Relaxed structures from a DFT study of anatase TiO2 with 4 Sn for Ti in 8 formula units; one quasi-random cell, stress-free

They can include metastable forms, forms that only their symmetry keeps from distorting, and reference structures, such as a clean host or a free molecule. Many lattices were held, and may come from another functional. Learned potentials proposed many of the starting structures, and made any amorphous part.

A crystal, started in the anatase structure (SnTiO4), relaxed in PBEsol with the lattice free:
{"group": "P222_1", "cell": {"a": 5.472, "b": 10.094, "c": 5.469}, "sites": [["O", "2c", 0, 0.0413, 0.75], ["O", "2c", 0, 0.441, 0.75], ["O", "2d", 0.5, 0.0381, 0.25], ["O", "2d", 0.5, 0.4473, 0.25], ["O", "4e", 0.239, 0.2896, 0.9929], ["O", "4e", 0.2441, 0.1945, 0.508], ["Sn", "2b", 0.2443, 0.5, 0], ["Sn", "2d", 0.5, 0.2425, 0.25], ["Ti", "2a", 0.2448, 0, 0.5], ["Ti", "2c", 0, 0.2388, 0.75]]}

A crystal, started in the anatase structure (SnTiO4), relaxed in r2SCAN+rVV10 with the lattice free:
{"group": "P222_1", "cell": {"a": 5.471, "b": 10.014, "c": 5.468}, "sites": [["O", "2c", 0, 0.0407, 0.75], ["O", "2c", 0, 0.4433, 0.75], ["O", "2d", 0.5, 0.0373, 0.25], ["O", "2d", 0.5, 0.449, 0.25], ["O", "4e", 0.2405, 0.2888, 0.9934], ["O", "4e", 0.244, 0.1963, 0.5069], ["Sn", "2b", 0.2448, 0.5, 0], ["Sn", "2d", 0.5, 0.2429, 0.25], ["Ti", "2a", 0.2453, 0, 0.5], ["Ti", "2c", 0, 0.2395, 0.75]]}

A crystal, started in the anatase structure (SnTiO4), relaxed in LDA with the lattice free:
{"group": "P222_1", "cell": {"a": 5.426, "b": 10.021, "c": 5.423}, "sites": [["O", "2c", 0, 0.0411, 0.75], ["O", "2c", 0, 0.4408, 0.75], ["O", "2d", 0.5, 0.0376, 0.25], ["O", "2d", 0.5, 0.4474, 0.25], ["O", "4e", 0.2389, 0.2895, 0.9932], ["O", "4e", 0.2444, 0.1947, 0.5081], ["Sn", "2b", 0.2444, 0.5, 0], ["Sn", "2d", 0.5, 0.2424, 0.25], ["Ti", "2a", 0.2451, 0, 0.5], ["Ti", "2c", 0, 0.2386, 0.75]]}
